Relaxed structures: amorphous SiO2/HfO2 with an oxide layer of 50% Ge and 50% Tb

Each slab has the added oxide between SiO2 below and HfO2 above. Learned potentials melted, quenched and relaxed it. DFT then relaxed only its middle, for up to 12 steps.

A slab (Ge4Hf24O110Si24Tb4), relaxed in r2SCAN:
166
Lattice="10.5 0 0 0 10.5 0 0 0 29" pbc="T T F"
O 5.556 5.339 5.192
O 2.915 6.08 5.219
O 3.831 10.454 5.232
O 4.749 7.971 5.313
O 6.627 9.704 5.336
O 1.243 9.675 5.467
O 7.293 3.114 5.745
Si 4.431 6.442 5.698
O 9.223 9.119 5.735
Si 5.069 9.499 5.772
O 1.045 4.351 5.853
O 0.517 7.113 5.851
Si 2.395 0.167 6.03
O 1.891 1.73 6.085
Si 1.555 5.878 6.109
O 9.864 2.401 6.156
Si 6.113 4.17 6.191
Si 0.204 8.68 6.243
Si 7.862 9.688 6.413
Si 0.844 2.901 6.59
Si 8.362 2.306 6.722
O 4.822 3.277 6.663
O 8.015 0.734 6.901
O 4.457 6.346 7.312
O 5.171 9.845 7.371
O 6.718 4.893 7.53
O 2.683 10.059 7.517
O 7.599 8.615 7.628
O 1.917 5.953 7.69
O 0.293 8.938 7.85
Si 4.509 2.993 8.243
O 8.348 3.036 8.193
O 0.941 3.118 8.203
O 3.85 1.557 8.442
Si 3.371 5.82 8.375
Si 4.021 10.445 8.352
Si 7.117 3.914 8.773
O 3.652 4.265 8.792
O 5.905 2.873 9.028
O 8.378 6.712 9.201
Si 7.894 8.244 9.163
Si 0.184 8.742 9.445
Si 0.515 3.656 9.69
O 3.173 6.67 9.806
O 9.139 9.089 9.803
O 4.548 10.053 9.819
O 9.734 4.628 9.935
O 0.526 7.208 9.898
O 6.549 8.419 10.027
O 7.253 4.637 10.182
O 1.649 4.702 10.17
O 1.252 9.65 10.232
Si 8.529 5.607 10.37
Si 1.688 6.261 10.46
O 0.554 2.449 10.718
Si 5.721 9.55 10.832
O 6.854 10.477 11.596
O 2.781 0.796 11.785
O 8.463 6.25 11.847
Si 1.668 10.039 11.757
O 1.767 6.355 12.078
O 4.87 9.054 12.092
O 5.786 6.219 12.313
O 0.44 0.322 12.5
Hf 1.329 2.059 12.495
Tb 3.914 7.168 12.613
O 2.36 8.917 12.646
Si 7.205 6.685 12.857
O 7.247 8.299 13.082
Si 7.17 9.924 13.14
O 1.01 3.899 13.276
Ge 1.185 5.553 13.612
Tb 3.954 10.329 13.724
O 8.602 10.267 13.822
O 6.116 0.21 14.122
O 2.64 1.772 14.174
O 7.487 6.002 14.307
O 2.704 6.072 14.402
O 10.41 6.269 14.473
O 4.212 8.231 14.669
O 0.135 0.077 15.342
Si 9.141 9.932 15.309
Ge 2.919 7.44 15.53
O 1.613 8.578 15.459
Si 2.986 2.13 15.701
Hf 8.831 6.103 15.668
O 8.956 8.403 15.917
O 4.375 1.255 15.976
Tb 6.611 1.778 16.11
O 3.133 3.669 16.118
O 8.981 4.233 16.229
O 8.404 0.477 16.363
Ge 1.353 9.995 16.471
O 2.061 1.19 16.711
O 3.06 6.742 17.119
O 5.783 3.518 17.441
O 7.936 6.139 17.706
O 2.617 9.525 17.733
Hf 4.013 4.433 17.794
O 6.031 0.911 17.942
O 10.45 6.091 17.914
O 0.169 9.759 17.852
O 4.986 9.132 18.009
Hf 3.968 0.617 18.093
O 0.2 2.68 18.104
O 5.106 6.222 18.125
Hf 9.418 0.997 18.194
Hf 9.181 4.314 18.224
Tb 9.089 8.037 18.246
O 8.067 2.433 18.256
Ge 4.047 7.666 18.49
O 3.57 2.564 18.558
O 8.201 10.129 18.981
O 2.419 4.625 19.112
Hf 6.274 2.716 19.314
Hf 1.613 2.646 19.52
Hf 1.131 6.106 19.508
Hf 6.601 6.059 19.481
O 2.537 7.709 19.496
Hf 6.381 9.586 19.518
O 7.681 4.363 19.644
Hf 1.397 9.563 19.564
O 2.508 0.722 19.661
O 7.514 7.827 19.687
O 5.14 4.341 19.913
O 5.214 0.811 20.05
O 10.498 0.81 19.965
O 10.496 4.397 19.993
O 5.088 7.822 20.046
O 0.024 7.925 19.971
O 1.117 2.596 21.627
O 6.367 2.596 21.625
O 1.119 6.097 21.63
O 6.368 6.098 21.627
O 1.121 9.591 21.632
O 6.369 9.594 21.628
O 3.841 2.604 21.821
O 9.09 2.595 21.82
O 3.839 6.107 21.823
O 9.091 6.099 21.823
O 3.841 9.602 21.823
O 9.092 9.596 21.823
Hf 10.207 0.847 22.11
Hf 4.956 0.852 22.109
Hf 10.206 4.348 22.11
Hf 4.956 4.355 22.109
Hf 10.21 7.848 22.115
Hf 4.958 7.853 22.111
Hf 2.37 2.603 23.211
Hf 7.618 2.596 23.21
Hf 2.37 6.103 23.215
Hf 7.621 6.097 23.212
Hf 2.373 9.601 23.216
Hf 7.622 9.596 23.212
O 8.766 0.846 23.634
O 1.075 0.853 23.585
O 3.517 0.854 23.634
O 6.323 0.851 23.584
O 8.766 4.345 23.633
O 1.074 4.353 23.585
O 3.517 4.354 23.635
O 6.324 4.351 23.584
O 1.079 7.847 23.59
O 6.329 7.848 23.585
O 8.771 7.848 23.64
O 3.522 7.855 23.642

A slab (Ge4Hf24O110Si24Tb4), relaxed in r2SCAN:
166
Lattice="10.5 0 0 0 10.5 0 0 0 29" pbc="T T F"
O 7.792 6.409 5.205
O 9.318 0.576 5.319
O 5.131 6.697 5.313
O 0.735 9.336 5.343
O 4.4 3.028 5.396
O 6.5 4.325 5.358
O 9.634 3.344 5.489
O 7.236 1.981 5.644
O 1.735 3.892 5.581
O 2.828 7.731 5.602
O 10.344 5.91 5.696
Si 6.416 5.857 5.78
Si 8.843 1.992 5.979
Si 5.953 2.95 5.96
O 9.013 8.357 5.959
Si 0.259 4.372 6.1
Si 9.833 9.723 6.055
Si 9.035 6.769 6.161
Si 2.049 9.017 6.2
Si 3.193 3.701 6.309
O 2.794 10.474 6.308
Si 3.943 6.858 6.416
O 3.531 5.275 6.79
O 3.059 2.506 7.431
O 6.294 5.914 7.409
O 9.304 1.963 7.548
O 5.747 2.725 7.549
Si 2.815 0.906 7.66
O 0.318 4.396 7.727
O 8.743 6.346 7.733
O 4.352 7.884 7.652
O 1.593 8.544 7.683
O 9.842 10.011 7.655
Si 10.226 0.905 8.382
O 1.346 0.961 8.351
O 3.918 0.04 8.546
Si 7.461 5.685 8.511
O 7.516 4.09 8.828
Si 4.161 8.947 8.895
Si 6.283 3.066 9.028
O 1.764 6.213 8.962
Si 1.588 7.821 9.102
Si 0.744 4.966 9.194
O 5.095 3.757 9.846
O 0.158 8.106 9.801
O 2.917 8.403 9.816
O 5.489 8.951 9.788
O 9.854 1.016 9.936
O 6.874 1.791 9.869
O 6.93 6.367 9.869
O 10.011 5.583 10.088
O 1.478 3.865 10.154
Si 10.049 7.038 10.864
Si 7.066 1.386 11.426
Si 5.582 9.185 11.396
Si 10.102 1.042 11.521
Si 7.135 6.638 11.46
O 8.595 7.324 11.489
O 6.72 10.338 11.63
Tb 4.889 4.211 11.799
Ge 1.651 3.494 11.883
O 0.349 10.108 11.878
O 8.596 1.555 12.048
O 6.071 7.745 11.987
O 4.225 9.694 12.05
O 3.249 2.755 12.145
O 0.52 7.117 12.136
O 0.555 2.169 12.164
O 6.211 2.475 12.336
O 6.832 5.271 12.311
O 1.725 4.807 13.003
O 9.551 4.579 13.121
Tb 3.857 0.874 13.243
Ge 0.713 9.527 13.51
Tb 7.874 3.591 13.71
Hf 0.169 6.003 13.75
O 9.639 10.099 14.051
O 1.92 0.137 14.219
O 5.654 0.602 14.396
O 1.087 8.062 14.418
O 8.965 7.166 14.492
O 8.44 1.767 15.098
O 6.21 6.32 15.094
O 4.085 4.53 15.168
Si 9.281 0.415 15.351
O 3.376 1.93 15.477
O 3.667 7.036 15.52
Ge 7.882 6.535 15.629
O 8.427 4.809 15.73
Si 4.77 5.931 15.746
O 5.939 2.977 15.791
O 0.598 5.773 15.861
Hf 6.561 0.97 15.973
Si 4.321 3.133 15.968
Hf 1.886 7.459 16.246
O 8.171 10.06 16.234
Hf 2.077 0.512 16.316
O 0.036 0.355 16.405
O 2.637 9.271 16.651
O 5.359 10.216 17.06
Hf 9.927 4.737 17.18
O 5.059 5.635 17.317
O 8.029 7.324 17.326
O 0.331 3.069 17.535
O 4.24 3.114 17.625
O 0.351 8.259 17.556
O 7.154 2.138 17.866
Hf 9.248 9.372 17.868
O 2.203 6.441 18.075
Hf 6.192 4.066 18.164
O 8.055 4.724 18.186
O 2.305 1.067 18.331
Ge 5.784 9.764 18.659
O 7.528 9.962 18.823
O 9.759 0.498 18.997
O 10.047 5.737 18.96
Hf 0.602 2.083 19.221
Hf 7.988 6.455 19.245
Tb 4.121 6.707 19.248
Hf 3.916 1.981 19.33
Hf 0.797 7.312 19.293
Hf 7.881 1.396 19.489
O 6.173 5.678 19.512
O 5.602 8.303 19.566
O 5.385 0.607 19.667
O 9.317 8.177 19.7
O 5.64 3.133 19.843
O 9.287 2.855 19.877
O 2.295 3.087 19.902
O 2.425 8.246 19.923
O 0.562 1.835 21.486
O 4.06 1.836 21.486
O 7.561 1.837 21.488
O 0.562 7.087 21.478
O 4.063 7.088 21.478
O 7.564 7.088 21.48
O 0.563 4.362 21.676
O 4.059 4.362 21.673
O 7.561 4.364 21.676
O 0.562 9.614 21.676
O 4.067 9.615 21.675
O 7.565 9.616 21.672
Hf 2.311 3.245 21.968
Hf 5.81 3.248 21.966
Hf 9.311 3.247 21.967
Hf 2.315 8.499 21.959
Hf 5.816 8.499 21.959
Hf 9.313 8.498 21.962
Hf 0.563 0.582 23.07
Hf 4.065 0.582 23.069
Hf 7.564 0.583 23.069
Hf 0.564 5.835 23.064
Hf 4.061 5.835 23.062
Hf 7.562 5.835 23.064
O 2.31 1.875 23.444
O 5.808 1.88 23.442
O 9.314 1.878 23.442
O 2.311 7.128 23.431
O 5.813 7.13 23.433
O 9.315 7.128 23.436
O 2.313 4.685 23.493
O 5.81 4.689 23.488
O 9.311 4.687 23.491
O 2.315 9.933 23.489
O 5.817 9.936 23.491
O 9.311 9.934 23.494

A slab (Ge4Hf24O110Si24Tb4), relaxed in r2SCAN:
166
Lattice="10.5 0 0 0 10.5 0 0 0 29" pbc="T T F"
O 3.676 7.601 5.068
O 3.082 10.198 5.202
O 5.307 5.463 5.283
O 2.122 2.226 5.365
O 2.661 4.949 5.359
O 0.123 4.007 5.56
O 5.762 9.239 5.575
Si 3.829 6.07 5.665
Si 4.127 9.036 5.747
O 0.396 0.261 5.793
O 7.866 4.524 5.817
O 7.292 7.121 5.808
Si 1.979 0.696 5.941
O 8.884 2.026 5.918
Si 1.704 3.715 5.921
O 8.358 9.813 5.872
Si 9.169 3.607 6.242
Si 6.698 5.622 6.164
Si 7.172 8.71 6.241
Si 9.377 0.523 6.37
O 3.804 6.419 7.248
O 4.008 9.13 7.364
O 2.336 0.606 7.535
O 1.901 3.538 7.524
O 6.119 5.39 7.716
O 9.402 3.874 7.827
O 7.287 8.563 7.875
O 9.405 0.626 7.997
O 8.967 6.445 8.111
Si 4.685 5.792 8.439
Si 3.455 10.267 8.359
Si 9.754 5.168 8.732
O 0.86 5.498 8.784
Si 8.414 7.812 8.785
O 4.608 0.813 8.882
Si 2.041 4.306 8.946
O 3.636 4.741 9.09
O 9.661 8.678 9.302
Si 8.757 0.955 9.433
O 7.255 0.325 9.461
O 5.055 6.869 9.589
O 2.645 9.615 9.581
O 8.577 2.481 9.809
Si 5.738 0.408 9.993
O 1.699 3.408 10.204
O 9.169 4.919 10.229
O 7.7 7.265 10.167
O 5.3 9.418 10.401
O 9.735 0.353 10.603
Si 4.974 7.889 10.823
Si 9.895 9.261 10.802
Si 8.733 3.558 11.005
Si 2.449 9.095 11.072
O 5.707 1.442 11.26
O 0.868 8.816 11.289
O 3.427 7.84 11.361
O 7.236 3.631 11.668
Si 7.656 7.55 11.762
O 8.76 8.769 11.866
O 6.046 7.66 12.021
Si 5.957 2.795 12.09
O 4.721 3.862 12.114
O 2.899 10.262 12.146
O 9.722 3.205 12.17
Tb 1.323 3.052 12.278
O 8.062 6.567 12.986
O 0.997 1.259 13.583
Ge 1.971 10.387 13.601
Si 4.445 3.704 13.733
O 5.744 2.504 13.802
O 3.056 2.957 13.836
O 1.276 8.816 13.936
O 0.734 3.94 14.249
Si 8.464 6.463 14.558
O 8.839 2.119 14.743
O 4.793 4.924 14.675
O 9.973 7.041 14.688
O 9.29 9.591 14.785
O 8.469 4.87 14.901
Si 10.485 8.536 14.875
Ge 9.707 3.633 14.989
O 2.875 0.088 15.178
Tb 1.853 2.345 15.637
Ge 9.169 0.642 15.686
O 7.487 7.054 15.721
Hf 6.039 1.844 15.976
O 7.46 0.436 16.209
O 0.287 0.759 16.298
Tb 6.063 5.436 16.282
Ge 2.404 9.352 16.341
O 4.101 2.543 16.391
O 0.77 8.553 16.358
O 7.022 3.362 16.506
O 3.58 8.143 16.55
O 0.068 3.48 16.57
O 5.487 6.886 17.999
O 5.769 1.696 18.097
O 2.258 9.804 18.085
O 2.011 1.972 18.151
O 2.314 4.424 18.212
Tb 7.388 8.34 18.184
O 9.183 9.735 18.201
O 9.062 1.943 18.318
O 5.562 4.321 18.299
O 5.503 9.514 18.31
Hf 3.855 3.007 18.396
O 8.913 4.431 18.361
Hf 0.248 3.148 18.516
Hf 0.335 8.564 18.454
Hf 7.364 3.046 18.624
O 9.553 7.133 18.64
Hf 3.937 8.219 18.595
O 1.883 7.292 18.846
Hf 5.645 0.38 19.773
Hf 9.056 0.506 19.79
Hf 2.116 0.591 19.777
Hf 2.288 5.589 19.809
Hf 5.614 5.699 19.796
Hf 8.937 5.682 19.847
O 7.288 6.841 19.846
O 3.892 1.599 19.874
O 0.362 1.66 20.046
O 7.312 1.621 20.098
O 0.381 4.612 20.147
O 3.975 6.824 20.087
O 0.447 9.578 20.204
O 3.787 9.586 20.244
O 7.387 9.609 20.203
O 3.892 4.285 20.265
O 7.295 4.322 20.301
O 2.116 0.246 21.92
O 5.616 0.249 21.914
O 9.107 0.248 21.916
O 2.118 5.498 21.924
O 5.62 5.501 21.926
O 9.109 5.499 21.928
O 2.12 2.969 22.113
O 5.617 2.972 22.118
O 9.115 2.973 22.116
O 2.119 8.219 22.116
O 5.622 8.219 22.119
O 9.118 8.219 22.116
Hf 0.368 4.086 22.405
Hf 3.869 4.085 22.407
Hf 7.366 4.089 22.41
Hf 0.367 9.334 22.401
Hf 3.871 9.333 22.4
Hf 7.368 9.335 22.4
Hf 2.118 1.496 23.503
Hf 5.616 1.495 23.503
Hf 9.114 1.498 23.502
Hf 2.119 6.749 23.508
Hf 5.62 6.748 23.512
Hf 9.117 6.749 23.512
O 0.36 0.201 23.873
O 3.87 0.199 23.873
O 7.363 0.202 23.874
O 0.369 2.642 23.925
O 3.865 2.641 23.932
O 7.366 2.644 23.932
O 0.369 5.452 23.88
O 3.869 5.451 23.882
O 7.365 5.452 23.89
O 0.369 7.895 23.93
O 3.869 7.893 23.93
O 7.371 7.897 23.934

A slab (Ge4Hf24O110Si24Tb4), relaxed in r2SCAN:
166
Lattice="10.5 0 0 0 10.5 0 0 0 29" pbc="T T F"
O 2.317 4.683 5.123
O 4.77 3.497 5.317
O 10.159 4.002 5.286
O 4.715 6.122 5.394
O 7.372 3.883 5.675
Si 3.841 4.795 5.716
O 1.594 2.268 5.897
Si 1.159 3.825 5.912
O 6.919 7.622 5.928
O 6.469 1.469 6.149
Si 6.066 3.047 6.2
Si 8.874 3.632 6.237
O 2.811 0.039 6.269
O 8.157 9.908 6.27
Si 5.41 7.195 6.404
O 8.982 2.022 6.531
O 4.389 8.449 6.472
O 9.612 7.793 6.684
Si 7.846 0.887 6.826
Si 8.081 8.376 6.811
Si 2.26 1.358 7.046
Si 3.17 9.232 7.163
O 3.602 4.779 7.315
O 1.856 8.238 7.329
O 1.033 4.197 7.499
O 8.996 4.578 7.56
O 5.712 3.369 7.772
Si 0.318 7.854 7.805
O 3.384 2.216 7.858
O 5.585 6.609 7.919
O 1.217 0.791 8.149
Si 4.162 3.597 8.257
O 7.768 0.681 8.412
Si 10.361 4.846 8.413
O 7.567 8.204 8.371
O 3.718 9.927 8.539
O 0.245 6.421 8.578
O 10.392 9.069 8.781
Si 6.504 7.225 9.095
Si 0.708 10.324 9.377
O 7.391 3.02 9.627
O 7.263 5.829 9.587
O 5.759 0.638 9.85
Si 7.213 1.388 9.812
O 3.948 3.913 9.798
O 9.774 4.363 9.829
O 5.544 8.343 9.86
Si 4.777 9.81 9.863
Si 8.05 4.455 10.053
O 0.06 0.911 10.384
O 1.472 9.396 10.511
O 1.613 2.916 10.885
Si 2.862 4.007 11.009
O 2.046 5.365 11.106
O 7.894 1.194 11.323
O 4.044 9.98 11.301
Si 0.876 1.656 11.588
O 8.245 4.561 11.607
O 10.332 7.502 11.744
Si 0.854 8.797 11.91
O 7.172 7.183 12.027
Tb 0.117 4.897 12.101
O 3.756 3.516 12.284
O 2.044 0.858 12.405
O 10.113 2.35 12.426
Ge 8.723 7.457 12.648
Si 3.111 10.094 12.62
Si 8.508 1.858 12.698
O 10.377 9.846 12.712
O 2.226 8.707 12.761
Tb 6.817 5.17 13.198
O 7.702 3.029 13.459
O 9.135 5.967 13.496
O 1.538 4.468 13.742
Ge 3.317 4.148 13.873
O 8.641 0.832 14.005
O 4.642 5.301 13.996
O 3.955 10.243 13.998
O 8.58 8.435 14.147
Ge 9.611 9.879 14.32
O 0.402 7.277 15.146
O 7.119 5.894 15.247
O 3.114 3.218 15.325
Si 3.958 9.615 15.528
Hf 9.049 6.57 15.615
O 2.638 8.669 15.591
Tb 8.434 2.845 15.659
O 9.829 4.782 15.718
O 10.314 9.811 15.842
Hf 1.229 3.972 15.857
O 5.16 8.564 15.938
O 2.521 5.962 16.005
Tb 4.962 6.23 15.988
Si 1.734 7.386 16.028
O 0.123 2.326 16.064
O 6.383 2.53 16.232
O 4.106 0.22 16.733
O 8.982 7.625 17.38
Hf 5.289 1.887 17.623
O 5.018 4.572 17.572
O 1.298 7.76 17.597
O 8.784 3.39 17.74
O 9.074 0.546 17.801
O 1.35 3.759 17.849
O 6.374 0.199 17.943
Hf 10.275 9.295 17.86
O 1.134 0.41 17.986
O 6.352 7.1 17.999
O 3.968 7.167 18.111
Hf 5.282 8.978 18.101
Hf 10.397 2.118 18.179
Ge 5.091 5.818 18.795
O 3.596 2.13 18.931
Hf 7.976 7.306 19.303
O 3.75 9.412 19.274
Hf 2.46 0.409 19.427
Hf 7.819 0.396 19.391
Hf 2.307 7.285 19.398
O 6.442 2.251 19.479
Hf 7.974 3.829 19.477
Hf 2.503 3.862 19.462
O 8.898 5.608 19.503
O 8.996 9.125 19.47
O 6.464 9.015 19.832
O 1.195 9.051 19.842
O 9.049 2.09 19.861
O 1.211 2.189 19.913
O 3.718 5.481 19.866
O 6.422 5.474 19.911
O 1.26 5.649 19.857
O 2.331 0.347 21.523
O 7.582 0.341 21.531
O 2.329 3.849 21.527
O 7.58 3.846 21.53
O 7.576 7.345 21.529
O 2.325 7.356 21.525
O 5.056 0.347 21.724
O 10.305 0.348 21.718
O 5.056 3.848 21.724
O 10.304 3.849 21.719
O 5.051 7.347 21.721
O 10.3 7.35 21.719
Hf 0.921 2.098 22.008
Hf 6.171 2.096 22.017
Hf 0.918 5.601 22.01
Hf 6.168 5.599 22.015
Hf 0.92 9.099 22.007
Hf 6.17 9.097 22.014
Hf 3.584 0.346 23.109
Hf 8.839 0.344 23.11
Hf 3.584 3.846 23.111
Hf 8.836 3.846 23.112
Hf 3.581 7.349 23.11
Hf 8.834 7.347 23.111
O 2.292 2.1 23.48
O 4.733 2.096 23.537
O 7.545 2.099 23.486
O 9.985 2.096 23.532
O 2.289 5.603 23.48
O 4.729 5.598 23.537
O 7.543 5.599 23.485
O 9.983 5.598 23.534
O 2.292 9.104 23.481
O 4.732 9.095 23.537
O 7.543 9.096 23.487
O 9.985 9.098 23.534

A slab (Ge4Hf24O110Si24Tb4), relaxed in r2SCAN:
166
Lattice="10.5 0 0 0 10.5 0 0 0 29" pbc="T T F"
O 1.498 8.148 5.042
O 9.318 9.075 5.144
O 4.139 8.991 5.172
O 6.758 9.815 5.412
O 3.448 6.298 5.462
Si 2.994 7.885 5.645
Si 0.307 8.926 5.833
O 0.81 10.486 5.936
Si 5.265 9.789 6.098
Si 8.231 9.89 6.07
O 5.073 0.924 6.272
O 8.931 0.849 6.462
O 4.364 3.748 6.503
O 0.397 2.699 6.714
Si 3.603 5.219 6.723
Si 0.012 1.104 6.825
Si 4.455 2.186 7.109
O 2.082 4.79 7.153
O 2.952 1.601 7.308
O 2.825 8.132 7.253
O 10.45 8.149 7.252
O 5.263 8.869 7.475
O 8.076 9.159 7.503
Si 1.056 3.74 7.823
O 4.382 6.175 7.831
O 8.307 6.559 7.923
Si 4.171 7.804 8.111
Si 9.045 8.014 8.081
O 0.596 0.721 8.323
O 5.297 2.321 8.508
Si 2.056 1.378 8.641
O 6.665 4.502 8.623
O 10.365 4.466 8.63
O 1.801 2.935 9.031
Si 7.584 5.722 9.148
Si 5.799 3.465 9.557
O 4.32 8.083 9.69
O 9.134 8.284 9.677
O 2.563 0.67 9.995
O 6.555 6.666 9.96
Si 9.952 4.243 10.177
O 9.567 2.674 10.291
O 8.646 5.203 10.285
O 4.694 4.249 10.397
O 6.741 2.619 10.59
Si 5.647 7.806 10.604
O 8.852 0.108 10.769
O 6.694 9.04 10.776
Si 8.341 9.082 10.855
O 0.627 4.569 11.263
Si 9.469 1.475 11.359
Si 2.137 1.208 11.473
O 0.538 1.178 11.791
O 2.99 2.547 11.901
O 4.941 7.225 11.979
Si 6.873 2.494 12.193
O 8.759 8.361 12.233
Tb 4.216 4.768 12.402
O 8.401 1.965 12.506
O 2.901 0.246 12.568
O 5.732 1.411 12.74
Si 0.808 5.057 12.829
O 6.59 3.945 12.873
O 10.117 6.154 12.898
Ge 4.03 1.679 13.208
O 2.25 5.674 13.274
Si 9.629 7.625 13.366
Si 4.905 7.612 13.601
O 0.56 3.783 13.794
O 5.962 8.794 13.782
O 0.338 8.524 13.897
O 4.088 3.262 14.045
O 5.269 6.135 14.223
O 3.446 8.062 14.171
Tb 1.806 10.023 14.454
O 8.534 7.159 14.556
Tb 7.148 5.06 14.671
O 4.004 0.731 14.785
O 1.07 1.451 14.961
Si 0.658 2.981 15.22
Hf 5.734 10.172 15.174
O 7.445 0.702 15.314
Hf 2.274 6.912 15.495
O 9.655 3.235 15.836
O 0.432 6.374 15.785
O 6.628 3.293 15.9
Tb 4.122 2.807 16.195
Ge 9.327 6.896 16.155
O 1.832 3.581 16.262
O 1.996 8.745 16.33
Si 6.995 1.783 16.418
O 5.391 8.872 16.547
O 8.362 5.517 16.628
O 5.547 1.185 16.875
O 9.105 8.384 16.98
O 3.035 6.232 17.151
Hf 9.049 3.693 17.645
O 7.86 1.929 17.789
O 4.688 4.535 17.787
O 0.136 2.409 18.169
O 3.348 2.473 18.237
O 3.62 10.412 18.225
O 0.042 4.949 18.255
Hf 1.91 9.223 18.319
O 10.483 10.158 18.347
Hf 1.695 3.596 18.414
Hf 5.282 9.13 18.477
O 7.35 9.798 18.506
Ge 9.021 9.085 18.629
O 7.308 4.448 18.68
O 5.836 7.193 18.944
Ge 5.714 3.815 18.981
Hf 3.848 6.191 18.981
O 0.895 7.715 18.987
O 3.522 8.108 19.086
O 8.831 7.493 19.499
O 5.604 2.26 19.714
Hf 7.347 1 19.766
Hf 0.093 1.188 19.836
Hf 3.56 1.182 19.778
Hf 0.165 6.177 19.814
O 2.128 5.215 19.86
Hf 7.327 6.168 19.859
O 8.877 2.198 20.101
O 1.785 2.39 20.117
O 1.93 10.333 20.195
O 5.414 10.328 20.231
O 5.372 5.029 20.263
O 8.992 10.148 20.296
O 8.988 5.115 20.393
O 3.694 0.943 21.925
O 7.214 0.945 21.93
O 0.209 0.951 21.931
O 0.211 6.2 21.926
O 3.711 6.196 21.929
O 7.192 6.199 21.931
O 0.205 3.677 22.128
O 3.704 3.667 22.112
O 7.199 3.673 22.118
O 0.209 8.923 22.118
O 3.707 8.919 22.12
O 7.211 8.923 22.128
Hf 1.957 4.79 22.409
Hf 5.449 4.792 22.413
Hf 8.952 4.788 22.411
Hf 1.958 10.041 22.411
Hf 5.457 10.034 22.41
Hf 8.961 10.042 22.417
Hf 0.205 2.204 23.515
Hf 3.701 2.203 23.507
Hf 7.202 2.206 23.509
Hf 0.209 7.456 23.509
Hf 3.706 7.452 23.513
Hf 7.206 7.452 23.515
O 1.953 0.912 23.887
O 5.452 0.912 23.873
O 8.959 0.914 23.888
O 1.959 3.355 23.937
O 5.449 3.353 23.937
O 8.948 3.353 23.936
O 1.959 6.163 23.881
O 5.452 6.16 23.891
O 8.954 6.163 23.877
O 1.956 8.605 23.939
O 5.456 8.602 23.94
O 8.961 8.603 23.94
